Relaxed crystal structures

La2ZnTiO6 (P21/c), relaxed in HSE06:
{"group": "P2_1/n", "cell": {"a": 5.55, "b": 5.642, "c": 7.877, "beta": 90.04}, "sites": [["La", "4e", 0.9908, 0.0427, 0.2492], ["Zn", "2c", 0, 0.5, 0], ["Ti", "2b", 0.5, 0, 0], ["O", "4e", 0.0841, 0.4767, 0.26], ["O", "4e", 0.6983, 0.2811, 0.0465], ["O", "4e", 0.22, 0.1993, 0.9568]]}

Li3LaTi2Ta2O12 (Pn-3), relaxed in HSE06:
{"group": "Pn-3", "origin": 2, "cell": {"a": 7.546}, "sites": [["La", "2a", 0.25, 0.25, 0.25], ["Li", "6d", 0.25, 0.75, 0.75], ["Ta", "4b", 0, 0, 0], ["Ti", "4c", 0.5, 0.5, 0.5], ["O", "24h", 0.2517, 0.4391, 0.5413]]}

LiLa3Ti2O9 (P21/c), relaxed in HSE06:
{"group": "P2_1/c", "cell": {"a": 9.627, "b": 5.52, "c": 16.886, "beta": 125.54}, "sites": [["Li", "2a", 0, 0, 0], ["Li", "2d", 0.5, 0.5, 0], ["Ti", "4e", 0.4976, -0.0018, 0.1625], ["Ti", "4e", 0.9942, 0.4929, 0.1612], ["La", "4e", 0.2468, 0.4919, 0.0943], ["La", "4e", 0.2479, 0.4899, 0.4319], ["La", "4e", 0.2554, 0.4932, 0.7672], ["O", "4e", 0.2496, 0.5779, 0.2421], ["O", "4e", 0.2641, 0.5795, 0.5821], ["O", "4e", 0.2372, 0.5828, 0.9049], ["O", "4e", 0.0436, 0.2214, 0.1168], ["O", "4e", 0.0422, 0.1954, 0.439], ["O", "4e", 0.0415, 0.2122, 0.7777], ["O", "4e", 0.4602, 0.2158, 0.2498], ["O", "4e", 0.461, 0.2203, 0.5898], ["O", "4e", 0.4514, 0.1948, 0.9086]]}

Li3LaTi2Nb2O12 (R3), relaxed in HSE06:
{"group": "R3", "cell": {"a": 10.672, "c": 13.089}, "sites": [["La", "3a", 0, 0, 0.2554], ["La", "3a", 0, 0, 0.7554], ["Li", "9b", 0.664, 0.8429, 0.5941], ["Li", "9b", 0.3303, 0.1757, 0.4282], ["Nb", "3a", 0, 0, 0.0087], ["Nb", "9b", 0.1611, 0.3333, 0.3421], ["Ti", "3a", 0, 0, 0.51], ["Ti", "9b", 0.3336, 0.1635, 0.1773], ["O", "9b", 0.8414, 0.8683, 0.4112], ["O", "9b", 0.1597, 0.1299, 0.5901], ["O", "9b", 0.9654, 0.741, 0.2841], ["O", "9b", 0.0362, 0.2568, 0.717], ["O", "9b", 0.0326, 0.2542, 0.2167], ["O", "9b", 0.9657, 0.7408, 0.7852], ["O", "9b", 0.1614, 0.132, 0.0903], ["O", "9b", 0.8393, 0.8683, 0.9097]]}

Li3LaTi2Nb2O12 (R3), relaxed in r2SCAN:
{"group": "R3", "cell": {"a": 10.7, "c": 13.119}, "sites": [["La", "3a", 0, 0, 0.2555], ["La", "3a", 0, 0, 0.7555], ["Li", "9b", 0.6634, 0.8424, 0.5941], ["Li", "9b", 0.3297, 0.1754, 0.428], ["Nb", "3a", 0, 0, 0.0086], ["Nb", "9b", 0.1613, 0.3333, 0.3421], ["Ti", "3a", 0, 0, 0.5097], ["Ti", "9b", 0.3336, 0.1637, 0.1771], ["O", "9b", 0.8417, 0.8672, 0.4119], ["O", "9b", 0.1598, 0.131, 0.5907], ["O", "9b", 0.9646, 0.7407, 0.2856], ["O", "9b", 0.0372, 0.2572, 0.717], ["O", "9b", 0.0335, 0.2548, 0.2164], ["O", "9b", 0.9653, 0.7406, 0.7868], ["O", "9b", 0.1617, 0.1331, 0.0912], ["O", "9b", 0.8394, 0.8671, 0.9103]]}

LaZn3AlTi3O12 (R-3), relaxed in HSE06:
{"group": "R-3", "cell": {"a": 10.515, "c": 6.416}, "sites": [["La", "3a", 0, 0, 0], ["Al", "3b", 0, 0, 0.5], ["Zn", "9e", 0.5, 0, 0], ["Ti", "9d", 0.5, 0, 0.5], ["O", "18f", 0.2232, 0.2599, 0.0742], ["O", "18f", 0.3582, 0.5305, 0.3427]]}

CaLa2ZnTi2O9 (P21/c), relaxed in HSE06:
{"group": "P2_1/c", "cell": {"a": 9.585, "b": 5.484, "c": 16.753, "beta": 125.54}, "sites": [["Zn", "2a", 0, 0, 0], ["Zn", "2d", 0.5, 0.5, 0], ["Ti", "4e", 0.5028, -0.0026, 0.1656], ["Ti", "4e", 0.9997, 0.4915, 0.1663], ["La", "4e", 0.2508, 0.4902, 0.0965], ["La", "4e", 0.2461, 0.4916, 0.4276], ["Ca", "4e", 0.254, 0.4926, 0.7678], ["O", "4e", 0.2513, 0.5824, 0.2447], ["O", "4e", 0.2614, 0.579, 0.5785], ["O", "4e", 0.2379, 0.5756, 0.9069], ["O", "4e", 0.0471, 0.2207, 0.1176], ["O", "4e", 0.0404, 0.1983, 0.4397], ["O", "4e", 0.0369, 0.2103, 0.7753], ["O", "4e", 0.4584, 0.213, 0.2493], ["O", "4e", 0.4593, 0.2234, 0.586], ["O", "4e", 0.4557, 0.1992, 0.9113]]}

La3ThO5N (P-3m1), relaxed in HSE06:
{"group": "P-3m1", "cell": {"a": 7.866, "c": 6.079}, "sites": [["Th", "2d", "1/3", "2/3", 0.7353], ["La", "6i", 0.1691, 0.8309, 0.2433], ["N", "2d", "1/3", "2/3", 0.3651], ["O", "6i", 0.1701, 0.8299, 0.6532], ["O", "1a", 0, 0, 0], ["O", "3e", 0.5, 0, 0]]}

La2CdZnTi2O9 (P21/c), relaxed in HSE06:
{"group": "P2_1/c", "cell": {"a": 9.582, "b": 5.468, "c": 16.713, "beta": 125.26}, "sites": [["Zn", "2a", 0, 0, 0], ["Zn", "2d", 0.5, 0.5, 0], ["Ti", "4e", 0.5005, -0.0033, 0.1631], ["Ti", "4e", 0.9961, 0.4962, 0.1676], ["La", "4e", 0.2497, 0.4877, 0.0987], ["La", "4e", 0.2468, 0.4923, 0.4273], ["Cd", "4e", 0.2518, 0.4969, 0.761], ["O", "4e", 0.2548, 0.592, 0.2479], ["O", "4e", 0.2588, 0.5825, 0.5774], ["O", "4e", 0.2378, 0.5716, 0.9034], ["O", "4e", 0.0506, 0.2178, 0.1215], ["O", "4e", 0.0399, 0.192, 0.4401], ["O", "4e", 0.0359, 0.2058, 0.7765], ["O", "4e", 0.4544, 0.2029, 0.2503], ["O", "4e", 0.4501, 0.2271, 0.5823], ["O", "4e", 0.4626, 0.1956, 0.9157]]}
